Relaxed structures from a DFT study of Mo(CH2CHCH2)Cp(CO)2 adsorbed on Mo(110) precovered with 2.9 CH2CHCH2 per nm²

They can include metastable forms and reference structures, such as a clean host or a free molecule. Learned potentials proposed many of the starting structures, and made any amorphous part.

A slab (C15H25Mo100), relaxed in rev-vdW-DF2 with the first 50 atoms held:
140
Lattice="13.6343 0 0 -4.5448 12.8545 0 0 0 25" pbc="T T F"
Mo 0 0 6
Mo 2.727 0 6
Mo 5.454 0 6
Mo 8.181 0 6
Mo 10.907 0 6
Mo -0.909 2.571 6
Mo 1.818 2.571 6
Mo 4.545 2.571 6
Mo 7.272 2.571 6
Mo 9.998 2.571 6
Mo -1.818 5.142 6
Mo 0.909 5.142 6
Mo 3.636 5.142 6
Mo 6.363 5.142 6
Mo 9.089 5.142 6
Mo -2.727 7.713 6
Mo 0 7.713 6
Mo 2.727 7.713 6
Mo 5.454 7.713 6
Mo 8.181 7.713 6
Mo -3.636 10.284 6
Mo -0.909 10.284 6
Mo 1.818 10.284 6
Mo 4.545 10.284 6
Mo 7.272 10.284 6
Mo 0.909 1.286 8.226
Mo 3.636 1.286 8.226
Mo 6.363 1.286 8.226
Mo 9.089 1.286 8.226
Mo 11.816 1.286 8.226
Mo 0 3.856 8.226
Mo 2.727 3.856 8.226
Mo 5.454 3.856 8.226
Mo 8.181 3.856 8.226
Mo 10.907 3.856 8.226
Mo -0.909 6.427 8.226
Mo 1.818 6.427 8.226
Mo 4.545 6.427 8.226
Mo 7.272 6.427 8.226
Mo 9.999 6.427 8.226
Mo -1.818 8.998 8.226
Mo 0.909 8.998 8.226
Mo 3.636 8.998 8.226
Mo 6.363 8.998 8.226
Mo 9.089 8.998 8.226
Mo -2.727 11.569 8.226
Mo 0 11.569 8.226
Mo 2.727 11.569 8.226
Mo 5.454 11.569 8.226
Mo 8.181 11.569 8.226
Mo 5.444 0 10.443
Mo 1.824 2.569 10.44
Mo 7.266 2.561 10.435
Mo -2.726 7.722 10.442
Mo 5.447 7.724 10.441
Mo 1.822 10.298 10.442
Mo 4.53 10.282 10.445
Mo 7.259 10.283 10.448
Mo 2.725 0.013 10.469
Mo 8.197 0.006 10.468
Mo 10.916 0.014 10.458
Mo -0.896 2.562 10.469
Mo 4.541 2.583 10.473
Mo 9.989 2.588 10.465
Mo 0.915 5.122 10.467
Mo 6.355 5.142 10.475
Mo 9.078 5.141 10.451
Mo 11.808 5.134 10.463
Mo 3.637 5.162 10.452
Mo -0.001 7.697 10.455
Mo 2.703 7.724 10.466
Mo 8.193 7.708 10.463
Mo -0.898 10.274 10.475
Mo 9.985 10.285 10.458
Mo 9.089 12.839 10.455
Mo 3.654 1.232 12.634
Mo 6.295 1.317 12.594
Mo 9.069 1.284 12.614
Mo 11.779 1.304 12.59
Mo 5.509 3.826 12.613
Mo 10.982 3.849 12.608
Mo 0 3.909 12.63
Mo 8.203 3.865 12.636
Mo 1.788 6.415 12.601
Mo 4.543 6.389 12.642
Mo -0.896 6.477 12.619
Mo 7.219 6.519 12.615
Mo -1.883 8.998 12.584
Mo 3.65 9.013 12.623
Mo 6.363 9.002 12.581
Mo 9.056 9.015 12.613
Mo -2.628 11.539 12.613
Mo 8.215 11.589 12.636
Mo 2.7 11.667 12.577
Mo 0.894 1.288 12.685
Mo 2.76 3.851 12.692
Mo 9.987 6.391 12.695
Mo 0.027 11.507 12.661
Mo 5.45 11.549 12.688
Mo 0.951 8.992 12.764
C 13.085 0.411 14.369
C 4.21 4.71 14.387
C 9.675 4.748 14.37
C -0.674 8.217 14.387
C 5.108 9.903 14.379
C 1.936 0.313 14.477
C 1.73 4.84 14.489
C 8.708 7.039 14.491
C 4.197 12.231 14.48
H 8.661 4.264 14.636
H -1.643 8.79 14.638
H 4.081 9.446 14.635
H 8.463 12.148 14.641
H 4.303 5.827 14.656
H 1.8 5.961 14.684
H 7.666 6.608 14.681
C 0.599 10.354 14.675
H 3.15 11.851 14.674
H -2.663 12.047 14.678
H 12.19 0.932 14.8
C 0.708 1.023 14.823
C 2.946 4.112 14.835
H 10.479 4.094 14.8
H 5.098 4.185 14.825
C 9.793 6.134 14.838
H -0.778 7.185 14.81
H 5.892 9.238 14.82
H -0.382 10.9 14.794
C 5.261 11.294 14.829
H 8.831 0.383 14.937
H 2.863 0.702 14.947
C 0.512 8.917 14.902
H 0.794 4.464 14.95
H 8.76 8.043 14.954
H 1.399 10.844 15.237
H 0.698 1.846 15.541
H 6.05 11.56 15.538
H 2.945 3.289 15.554
H 10.57 6.416 15.553
H 1.172 8.428 15.621

A slab (C15H25Mo100), relaxed in rev-vdW-DF2 with the first 50 atoms held:
140
Lattice="13.6343 0 0 -4.5448 12.8545 0 0 0 25" pbc="T T F"
Mo 0 0 6
Mo 2.727 0 6
Mo 5.454 0 6
Mo 8.181 0 6
Mo 10.907 0 6
Mo -0.909 2.571 6
Mo 1.818 2.571 6
Mo 4.545 2.571 6
Mo 7.272 2.571 6
Mo 9.998 2.571 6
Mo -1.818 5.142 6
Mo 0.909 5.142 6
Mo 3.636 5.142 6
Mo 6.363 5.142 6
Mo 9.089 5.142 6
Mo -2.727 7.713 6
Mo 0 7.713 6
Mo 2.727 7.713 6
Mo 5.454 7.713 6
Mo 8.181 7.713 6
Mo -3.636 10.284 6
Mo -0.909 10.284 6
Mo 1.818 10.284 6
Mo 4.545 10.284 6
Mo 7.272 10.284 6
Mo 0.909 1.286 8.226
Mo 3.636 1.286 8.226
Mo 6.363 1.286 8.226
Mo 9.089 1.286 8.226
Mo 11.816 1.286 8.226
Mo 0 3.856 8.226
Mo 2.727 3.856 8.226
Mo 5.454 3.856 8.226
Mo 8.181 3.856 8.226
Mo 10.907 3.856 8.226
Mo -0.909 6.427 8.226
Mo 1.818 6.427 8.226
Mo 4.545 6.427 8.226
Mo 7.272 6.427 8.226
Mo 9.999 6.427 8.226
Mo -1.818 8.998 8.226
Mo 0.909 8.998 8.226
Mo 3.636 8.998 8.226
Mo 6.363 8.998 8.226
Mo 9.089 8.998 8.226
Mo -2.727 11.569 8.226
Mo 0 11.569 8.226
Mo 2.727 11.569 8.226
Mo 5.454 11.569 8.226
Mo 8.181 11.569 8.226
Mo 12.726 2.562 10.448
Mo -1.797 5.14 10.45
Mo 3.636 5.132 10.448
Mo 8.181 7.703 10.448
Mo -0.908 10.274 10.447
Mo 3.637 12.845 10.448
Mo 10.892 -0.001 10.464
Mo 1.802 2.57 10.464
Mo 4.557 2.568 10.46
Mo 7.292 2.569 10.451
Mo 10.018 2.569 10.457
Mo 0.929 5.14 10.456
Mo 6.347 5.14 10.464
Mo 9.101 5.139 10.459
Mo 0.012 7.71 10.459
Mo 2.748 7.711 10.451
Mo 5.473 7.71 10.456
Mo 10.892 7.711 10.464
Mo -3.615 10.281 10.456
Mo 1.802 10.282 10.464
Mo 4.557 10.281 10.459
Mo 7.292 10.282 10.45
Mo -4.533 12.851 10.46
Mo -1.797 12.853 10.45
Mo 0.929 12.852 10.455
Mo 11.868 1.208 12.611
Mo 0.929 1.285 12.618
Mo 3.634 1.275 12.581
Mo 6.346 1.26 12.633
Mo 2.778 3.778 12.611
Mo 8.179 3.847 12.581
Mo 10.89 3.83 12.633
Mo 5.472 3.856 12.618
Mo 7.323 6.349 12.61
Mo -0.911 6.418 12.581
Mo 1.801 6.402 12.634
Mo 10.018 6.427 12.618
Mo -1.767 8.92 12.61
Mo 0.927 8.998 12.618
Mo 3.634 8.988 12.581
Mo 6.346 8.972 12.632
Mo -2.744 11.543 12.633
Mo 2.778 11.492 12.611
Mo 5.473 11.569 12.618
Mo 8.178 11.559 12.582
Mo 9.079 1.294 12.715
Mo -0.01 3.867 12.715
Mo 4.534 6.437 12.716
Mo 9.079 9.008 12.715
Mo -0.011 11.579 12.715
C 4.895 0.399 14.386
C 9.437 2.97 14.388
C 0.348 5.542 14.387
C 4.895 8.113 14.386
C 9.438 10.684 14.387
C 10.394 0.669 14.496
C 1.305 3.241 14.497
C 5.851 5.812 14.498
C 10.395 8.384 14.496
C 1.305 10.953 14.496
H 5.911 0.885 14.637
H 10.455 3.453 14.639
H 1.365 6.025 14.639
H 5.911 8.597 14.638
H -3.181 11.169 14.64
H 11.444 1.088 14.671
H 2.355 3.66 14.671
H 6.902 6.231 14.671
H -2.188 8.802 14.671
H 2.356 11.371 14.671
H 4.101 1.054 14.826
H 8.645 3.626 14.828
H -0.444 6.199 14.826
H 4.101 8.768 14.824
H 8.645 11.338 14.827
C 9.321 1.584 14.856
C 0.232 4.157 14.856
C 4.778 6.728 14.856
C 9.321 9.298 14.855
C 0.232 11.868 14.855
H 1.251 2.242 14.97
H 5.798 4.814 14.971
H 10.34 7.384 14.969
H 1.252 9.954 14.97
H 5.798 12.524 14.97
H 8.549 1.307 15.577
H -0.542 3.879 15.575
H 4.006 6.452 15.577
H 8.549 9.02 15.576
H -0.54 11.592 15.575

A slab (C15H25Mo100), relaxed in rev-vdW-DF2 with the first 50 atoms held:
140
Lattice="13.6343 0 0 -4.5448 12.8545 0 0 0 25" pbc="T T F"
Mo 0 0 6
Mo 2.727 0 6
Mo 5.454 0 6
Mo 8.181 0 6
Mo 10.907 0 6
Mo -0.909 2.571 6
Mo 1.818 2.571 6
Mo 4.545 2.571 6
Mo 7.272 2.571 6
Mo 9.998 2.571 6
Mo -1.818 5.142 6
Mo 0.909 5.142 6
Mo 3.636 5.142 6
Mo 6.363 5.142 6
Mo 9.089 5.142 6
Mo -2.727 7.713 6
Mo 0 7.713 6
Mo 2.727 7.713 6
Mo 5.454 7.713 6
Mo 8.181 7.713 6
Mo -3.636 10.284 6
Mo -0.909 10.284 6
Mo 1.818 10.284 6
Mo 4.545 10.284 6
Mo 7.272 10.284 6
Mo 0.909 1.286 8.226
Mo 3.636 1.286 8.226
Mo 6.363 1.286 8.226
Mo 9.089 1.286 8.226
Mo 11.816 1.286 8.226
Mo 0 3.856 8.226
Mo 2.727 3.856 8.226
Mo 5.454 3.856 8.226
Mo 8.181 3.856 8.226
Mo 10.907 3.856 8.226
Mo -0.909 6.427 8.226
Mo 1.818 6.427 8.226
Mo 4.545 6.427 8.226
Mo 7.272 6.427 8.226
Mo 9.999 6.427 8.226
Mo -1.818 8.998 8.226
Mo 0.909 8.998 8.226
Mo 3.636 8.998 8.226
Mo 6.363 8.998 8.226
Mo 9.089 8.998 8.226
Mo -2.727 11.569 8.226
Mo 0 11.569 8.226
Mo 2.727 11.569 8.226
Mo 5.454 11.569 8.226
Mo 8.181 11.569 8.226
Mo 1.824 2.567 10.439
Mo 7.261 2.568 10.43
Mo 9.078 5.142 10.447
Mo -2.726 7.72 10.445
Mo 5.451 7.717 10.441
Mo 1.821 10.296 10.445
Mo 4.531 10.281 10.447
Mo 7.251 10.286 10.448
Mo 0.897 12.843 10.445
Mo 2.724 0 10.473
Mo 8.199 0.001 10.464
Mo 10.908 0.011 10.452
Mo -0.883 2.569 10.466
Mo 4.524 2.577 10.466
Mo 9.997 2.579 10.46
Mo -1.819 5.146 10.463
Mo 0.913 5.133 10.475
Mo 3.649 5.15 10.454
Mo 6.366 5.145 10.47
Mo -0.011 7.704 10.462
Mo 2.703 7.711 10.467
Mo 8.194 7.711 10.464
Mo -0.888 10.271 10.479
Mo 9.984 10.296 10.457
Mo 9.075 12.849 10.455
Mo 3.684 1.282 12.631
Mo 6.364 1.287 12.563
Mo 9.083 1.283 12.621
Mo 11.771 1.354 12.61
Mo 5.517 3.773 12.624
Mo -0.036 3.858 12.628
Mo 8.194 3.862 12.64
Mo 10.927 3.865 12.583
Mo -0.849 6.437 12.64
Mo 1.829 6.427 12.588
Mo 4.546 6.391 12.632
Mo 7.2 6.508 12.62
Mo -1.89 8.99 12.576
Mo 3.642 9.038 12.616
Mo 6.354 8.999 12.579
Mo 9.051 8.988 12.611
Mo -2.681 11.536 12.601
Mo 8.21 11.586 12.633
Mo 2.708 11.67 12.585
Mo 0.925 1.262 12.69
Mo 2.729 3.874 12.695
Mo 9.983 6.394 12.691
Mo -0.033 11.556 12.678
Mo 5.473 11.555 12.713
Mo 0.964 9.01 12.753
C 9.658 4.751 14.373
C 3.082 5.527 14.392
C -0.682 8.224 14.367
C 5.101 9.893 14.382
C -3.972 12.446 14.377
C -0.361 1.9 14.485
C 4.018 3.221 14.486
C 8.707 7.051 14.483
C 4.203 12.223 14.501
H 8.641 4.278 14.642
H -1.659 8.791 14.617
H 4.071 9.437 14.629
H 8.644 11.975 14.641
H 12.223 1.488 14.672
H 5.06 3.641 14.688
H 4.108 5.981 14.651
H 7.664 6.63 14.684
C 0.589 10.366 14.656
H 3.152 11.848 14.681
C 0.711 0.979 14.835
C 2.939 4.135 14.839
H 10.454 4.094 14.807
C 9.791 6.141 14.831
H 2.297 6.187 14.834
H -0.773 7.191 14.795
H 5.879 9.218 14.821
H -0.394 10.923 14.762
H -3.179 11.786 14.813
H 3.963 2.215 14.949
H 8.769 8.057 14.943
C 0.494 8.934 14.892
C 5.256 11.277 14.851
H 8.836 0.37 14.966
H -0.302 2.902 14.952
H 1.385 10.856 15.226
H 1.493 1.251 15.549
H 2.164 3.861 15.56
H 10.564 6.417 15.553
H 1.144 8.45 15.625
H 6.04 11.532 15.567

A slab (C15H25Mo100), relaxed in rev-vdW-DF2 with the first 50 atoms held:
140
Lattice="13.6343 0 0 -4.5448 12.8545 0 0 0 25" pbc="T T F"
Mo 0 0 6
Mo 2.727 0 6
Mo 5.454 0 6
Mo 8.181 0 6
Mo 10.907 0 6
Mo -0.909 2.571 6
Mo 1.818 2.571 6
Mo 4.545 2.571 6
Mo 7.272 2.571 6
Mo 9.998 2.571 6
Mo -1.818 5.142 6
Mo 0.909 5.142 6
Mo 3.636 5.142 6
Mo 6.363 5.142 6
Mo 9.089 5.142 6
Mo -2.727 7.713 6
Mo 0 7.713 6
Mo 2.727 7.713 6
Mo 5.454 7.713 6
Mo 8.181 7.713 6
Mo -3.636 10.284 6
Mo -0.909 10.284 6
Mo 1.818 10.284 6
Mo 4.545 10.284 6
Mo 7.272 10.284 6
Mo 0.909 1.286 8.226
Mo 3.636 1.286 8.226
Mo 6.363 1.286 8.226
Mo 9.089 1.286 8.226
Mo 11.816 1.286 8.226
Mo 0 3.856 8.226
Mo 2.727 3.856 8.226
Mo 5.454 3.856 8.226
Mo 8.181 3.856 8.226
Mo 10.907 3.856 8.226
Mo -0.909 6.427 8.226
Mo 1.818 6.427 8.226
Mo 4.545 6.427 8.226
Mo 7.272 6.427 8.226
Mo 9.999 6.427 8.226
Mo -1.818 8.998 8.226
Mo 0.909 8.998 8.226
Mo 3.636 8.998 8.226
Mo 6.363 8.998 8.226
Mo 9.089 8.998 8.226
Mo -2.727 11.569 8.226
Mo 0 11.569 8.226
Mo 2.727 11.569 8.226
Mo 5.454 11.569 8.226
Mo 8.181 11.569 8.226
Mo 1.815 2.575 10.449
Mo 7.251 2.57 10.448
Mo 9.072 5.139 10.448
Mo 6.358 5.154 10.448
Mo -2.721 7.72 10.445
Mo 1.826 10.301 10.446
Mo 4.532 10.284 10.449
Mo 7.251 10.287 10.446
Mo 2.711 -0.001 10.458
Mo 5.438 0.001 10.455
Mo 8.197 0.004 10.466
Mo 10.909 0.009 10.451
Mo 13.618 0 10.461
Mo -0.89 2.566 10.464
Mo 4.524 2.573 10.457
Mo 9.994 2.575 10.459
Mo 0.904 5.135 10.46
Mo 3.646 5.145 10.465
Mo 11.812 5.141 10.465
Mo -0.009 7.703 10.46
Mo 2.698 7.72 10.457
Mo 5.44 7.718 10.456
Mo 8.196 7.715 10.461
Mo -0.886 10.277 10.479
Mo 9.983 10.298 10.454
Mo 3.656 1.321 12.637
Mo 6.357 1.294 12.579
Mo 9.079 1.291 12.619
Mo 11.776 1.362 12.611
Mo -0.017 3.869 12.633
Mo 2.682 3.93 12.607
Mo 8.201 3.875 12.628
Mo 10.925 3.865 12.585
Mo 1.827 6.443 12.585
Mo 4.527 6.413 12.626
Mo -0.853 6.452 12.637
Mo 7.21 6.503 12.607
Mo -1.892 8.994 12.577
Mo 3.655 9.011 12.634
Mo 6.361 9.003 12.581
Mo 9.06 8.993 12.613
Mo -2.682 11.546 12.595
Mo 8.212 11.582 12.631
Mo 2.71 11.664 12.579
Mo 0.929 1.267 12.714
Mo 5.475 3.849 12.713
Mo 9.989 6.401 12.687
Mo -0.03 11.541 12.657
Mo 5.468 11.56 12.71
Mo 0.955 9.022 12.752
C 5.106 2.187 14.393
C 9.658 4.752 14.378
C -0.678 8.22 14.365
C 5.11 9.895 14.383
C -3.974 12.441 14.377
C -0.383 1.885 14.502
C 4.151 4.492 14.485
C 8.695 7.049 14.475
C 4.209 12.223 14.504
H 4.087 1.711 14.646
H 8.641 4.274 14.635
H -1.658 8.786 14.613
H 4.087 9.433 14.644
H 8.644 11.958 14.634
H 12.202 1.464 14.674
H 3.103 4.07 14.666
H 7.65 6.625 14.667
C 0.598 10.36 14.657
H 3.158 11.845 14.679
H 5.899 1.535 14.837
H 10.453 4.1 14.82
C 9.779 6.144 14.83
H -0.766 7.189 14.796
H 5.899 9.227 14.813
H -0.382 10.925 14.751
C 5.265 11.28 14.849
H -3.175 11.783 14.806
C 0.691 0.968 14.854
C 5.226 3.577 14.851
H 8.75 8.052 14.941
C 0.494 8.931 14.895
H 8.842 0.371 14.965
H -0.329 2.882 14.979
H 4.202 5.492 14.96
H 1.399 10.848 15.22
H 10.554 6.429 15.547
H 1.47 1.243 15.568
H 5.995 3.861 15.573
H 1.157 8.435 15.607
H 6.056 11.538 15.557

A slab (C25H35Mo101O2), relaxed in rev-vdW-DF2 with the first 50 atoms held:
163
Lattice="13.6343 0 0 -4.5448 12.8545 0 0 0 25" pbc="T T F"
Mo 0 0 6
Mo 2.727 0 6
Mo 5.454 0 6
Mo 8.181 0 6
Mo 10.907 0 6
Mo -0.909 2.571 6
Mo 1.818 2.571 6
Mo 4.545 2.571 6
Mo 7.272 2.571 6
Mo 9.998 2.571 6
Mo -1.818 5.142 6
Mo 0.909 5.142 6
Mo 3.636 5.142 6
Mo 6.363 5.142 6
Mo 9.089 5.142 6
Mo -2.727 7.713 6
Mo 0 7.713 6
Mo 2.727 7.713 6
Mo 5.454 7.713 6
Mo 8.181 7.713 6
Mo -3.636 10.284 6
Mo -0.909 10.284 6
Mo 1.818 10.284 6
Mo 4.545 10.284 6
Mo 7.272 10.284 6
Mo 0.909 1.286 8.226
Mo 3.636 1.286 8.226
Mo 6.363 1.286 8.226
Mo 9.089 1.286 8.226
Mo 11.816 1.286 8.226
Mo 0 3.856 8.226
Mo 2.727 3.856 8.226
Mo 5.454 3.856 8.226
Mo 8.181 3.856 8.226
Mo 10.907 3.856 8.226
Mo -0.909 6.427 8.226
Mo 1.818 6.427 8.226
Mo 4.545 6.427 8.226
Mo 7.272 6.427 8.226
Mo 9.999 6.427 8.226
Mo -1.818 8.998 8.226
Mo 0.909 8.998 8.226
Mo 3.636 8.998 8.226
Mo 6.363 8.998 8.226
Mo 9.089 8.998 8.226
Mo -2.727 11.569 8.226
Mo 0 11.569 8.226
Mo 2.727 11.569 8.226
Mo 5.454 11.569 8.226
Mo 8.181 11.569 8.226
Mo 2.732 0.017 10.447
Mo 10.916 -0.001 10.441
Mo 1.785 2.567 10.431
Mo 7.259 2.551 10.446
Mo 12.698 2.603 10.447
Mo 6.362 5.092 10.43
Mo 3.631 5.155 10.45
Mo -2.694 7.737 10.398
Mo 0.017 7.701 10.433
Mo 8.179 7.716 10.442
Mo -3.633 10.283 10.398
Mo 1.859 10.284 10.445
Mo 3.648 12.849 10.445
Mo 0.885 12.853 10.403
Mo 13.613 0.01 10.495
Mo 4.501 2.567 10.463
Mo 9.982 2.576 10.533
Mo 0.912 5.148 10.501
Mo 9.084 5.123 10.459
Mo 11.799 5.136 10.473
Mo 2.723 7.716 10.514
Mo 5.459 7.716 10.48
Mo -0.895 10.294 10.475
Mo 4.593 10.258 10.459
Mo 7.29 10.28 10.477
Mo 0.901 1.327 12.548
Mo 2.727 11.566 12.502
Mo 3.621 1.204 12.609
Mo 6.345 1.235 12.572
Mo 9.075 1.238 12.578
Mo 0.077 3.847 12.645
Mo 5.404 3.813 12.579
Mo 7.254 6.322 12.592
Mo -0.942 6.362 12.624
Mo 4.548 6.366 12.597
Mo 10.016 6.498 12.56
Mo -1.791 9.002 12.586
Mo 9.153 8.985 12.579
Mo 0.044 11.526 12.582
Mo 5.525 11.565 12.595
Mo 8.231 11.595 12.589
Mo 1.826 6.539 12.679
Mo 0.881 8.977 12.732
Mo -2.715 11.516 12.721
Mo 10.85 3.829 12.767
Mo 2.705 3.887 12.753
Mo 6.449 8.912 12.763
Mo 3.795 9.082 12.785
Mo 11.819 1.338 12.858
Mo 8.085 3.773 12.941
C 8.447 7.308 14.033
C 11.146 5.571 14.192
C 2.06 0.37 14.358
C 7.665 1.733 14.413
C 3.138 5.513 14.426
O 8.114 8.578 14.388
C 3.898 10.829 14.387
H 6.661 1.134 14.528
H 1.197 1.047 14.626
H 5.45 3.166 14.583
C -0.195 8.995 14.604
C 0.446 10.315 14.586
H 4.878 11.339 14.624
C 9.566 11.311 14.613
C 1.404 3.77 14.741
C 6.384 3.818 14.663
O -1.281 5.816 14.654
C 5.087 8.726 14.748
H -0.263 11.168 14.716
H 3.001 0.816 14.778
C 11.644 2.727 14.806
H 4.154 5.845 14.761
H 2.391 6.253 14.803
C 0.749 7.883 14.8
H -1.286 8.889 14.844
H 3.074 11.48 14.764
C -2.732 11.851 14.846
H 8.752 12.046 14.787
C 11.066 0.317 14.926
H 8.396 1.101 14.946
C 2.816 4.141 14.881
Mo 9.253 5.639 14.898
C 3.862 9.467 14.923
C 12.051 1.347 15.042
C 7.542 3.05 15.033
H 0.694 4.585 14.974
H 5.996 9.344 14.951
H 0.287 6.942 15.094
H 9.364 10.352 15.101
H 10.046 0.571 15.227
H 10.626 2.96 15.164
H 12.371 3.457 15.173
H 6.202 4.743 15.22
H 5.159 7.751 15.242
H 1.313 10.442 15.244
H 1.142 2.851 15.273
H 6.807 12.168 15.255
H 1.598 8.132 15.448
H 13.016 1.14 15.51
H 3.476 3.609 15.57
H 3.089 9.159 15.629
H -2.065 11.39 15.577
H 8.077 3.219 15.961
H 10.351 7.921 16.509
C 9.85 6.981 16.73
H 7.685 7.554 16.692
C 8.44 6.782 16.814
H 11.551 5.539 16.907
C 10.481 5.723 16.932
C 9.466 4.749 17.144
C 8.203 5.406 17.079
H 7.229 4.943 17.212
H 9.641 3.694 17.342

A slab (C25H35Mo101O2), relaxed in rev-vdW-DF2 with the first 50 atoms held:
163
Lattice="13.6343 0 0 -4.5448 12.8545 0 0 0 25" pbc="T T F"
Mo 0 0 6
Mo 2.727 0 6
Mo 5.454 0 6
Mo 8.181 0 6
Mo 10.907 0 6
Mo -0.909 2.571 6
Mo 1.818 2.571 6
Mo 4.545 2.571 6
Mo 7.272 2.571 6
Mo 9.998 2.571 6
Mo -1.818 5.142 6
Mo 0.909 5.142 6
Mo 3.636 5.142 6
Mo 6.363 5.142 6
Mo 9.089 5.142 6
Mo -2.727 7.713 6
Mo 0 7.713 6
Mo 2.727 7.713 6
Mo 5.454 7.713 6
Mo 8.181 7.713 6
Mo -3.636 10.284 6
Mo -0.909 10.284 6
Mo 1.818 10.284 6
Mo 4.545 10.284 6
Mo 7.272 10.284 6
Mo 0.909 1.286 8.226
Mo 3.636 1.286 8.226
Mo 6.363 1.286 8.226
Mo 9.089 1.286 8.226
Mo 11.816 1.286 8.226
Mo 0 3.856 8.226
Mo 2.727 3.856 8.226
Mo 5.454 3.856 8.226
Mo 8.181 3.856 8.226
Mo 10.907 3.856 8.226
Mo -0.909 6.427 8.226
Mo 1.818 6.427 8.226
Mo 4.545 6.427 8.226
Mo 7.272 6.427 8.226
Mo 9.999 6.427 8.226
Mo -1.818 8.998 8.226
Mo 0.909 8.998 8.226
Mo 3.636 8.998 8.226
Mo 6.363 8.998 8.226
Mo 9.089 8.998 8.226
Mo -2.727 11.569 8.226
Mo 0 11.569 8.226
Mo 2.727 11.569 8.226
Mo 5.454 11.569 8.226
Mo 8.181 11.569 8.226
Mo 10.919 0.006 10.436
Mo 13.618 0.002 10.435
Mo 9.959 2.546 10.439
Mo 4.526 2.561 10.415
Mo 7.27 2.56 10.421
Mo -2.711 7.739 10.411
Mo 2.739 7.735 10.42
Mo 0.917 12.835 10.436
Mo 2.716 0.004 10.473
Mo 1.774 2.602 10.45
Mo 12.713 2.584 10.492
Mo -1.818 5.149 10.456
Mo 0.876 5.148 10.5
Mo 6.369 5.112 10.456
Mo 9.086 5.136 10.47
Mo 3.614 5.157 10.455
Mo 0.015 7.726 10.477
Mo 5.472 7.702 10.465
Mo 8.197 7.718 10.462
Mo -3.619 10.293 10.453
Mo -0.9 10.285 10.469
Mo 1.812 10.291 10.451
Mo 4.57 10.271 10.472
Mo 7.283 10.276 10.505
Mo 3.664 12.816 10.459
Mo 6.341 1.26 12.503
Mo 3.615 1.356 12.541
Mo 9.108 1.284 12.629
Mo 11.787 1.389 12.608
Mo 2.767 3.821 12.573
Mo 5.441 3.912 12.602
Mo 10.822 3.852 12.581
Mo 4.556 6.395 12.603
Mo 7.276 6.366 12.598
Mo 10.015 6.463 12.606
Mo 0.915 8.944 12.6
Mo 3.661 9.037 12.597
Mo 2.723 11.52 12.594
Mo 8.137 11.555 12.625
Mo -2.739 11.652 12.571
Mo 0.877 1.303 12.726
Mo -0.961 6.486 12.665
Mo 1.901 6.485 12.738
Mo 6.37 8.943 12.653
Mo 9.095 8.986 12.699
Mo -1.847 9.069 12.736
Mo 0.027 11.651 12.721
Mo 8.09 3.734 12.823
Mo -0.016 3.963 12.751
Mo 5.479 11.627 12.768
C 11.245 5.217 14.097
C 8.509 7.113 14.173
C 4.901 0.657 14.325
O -1.068 5.25 14.444
H 5.913 1.138 14.533
C 1.808 4.727 14.463
O 8.055 8.349 14.489
C -0.553 8.355 14.542
C 5.094 9.809 14.456
C -0.386 1.925 14.577
C 8.521 2.23 14.648
C 6.509 3.842 14.633
H 2.734 4.061 14.627
C 3.344 6.703 14.591
C 1.422 11.309 14.602
C -3.59 12.653 14.6
H 4.215 5.984 14.714
H 0.52 8.617 14.734
C 6.765 11.624 14.743
H 2.422 11.844 14.681
H 4.125 1.341 14.756
H 12.283 1.392 14.789
H 4.059 9.511 14.761
C 0.852 1.228 14.893
C 2.05 6.108 14.888
H -0.714 7.342 14.938
H 5.806 9.072 14.907
C -2.888 9.231 14.884
C -1.481 9.405 14.923
H 7.495 10.814 14.949
C 5.372 11.205 14.878
H 9.189 12.054 14.941
C 0.292 12.164 14.873
H 7.846 1.442 15.034
H -0.471 2.937 14.999
H 5.885 3.027 15.048
C 7.974 3.61 15.011
H 0.974 4.279 15.022
Mo 9.407 5.46 15.041
H -2.64 12.214 14.959
H 9.524 2.105 15.095
H 6.189 4.802 15.067
H 3.529 7.634 15.134
H 10.35 8.247 15.095
H -1.073 10.364 15.215
H 1.468 10.365 15.155
H -3.502 10.055 15.251
H 7.002 12.543 15.287
H 1.63 1.741 15.464
H 1.389 6.564 15.63
H 4.699 11.722 15.567
H -0.417 11.95 15.679
H 8.037 3.739 16.092
H -2.078 7.129 16.417
C 10.73 6.489 16.705
H 8.982 7.895 16.794
H 11.722 4.486 16.876
C 9.382 6.892 16.911
C 10.821 5.089 16.966
C 8.637 5.743 17.305
C 9.546 4.641 17.364
H 7.575 5.722 17.538
H 9.301 3.615 17.632
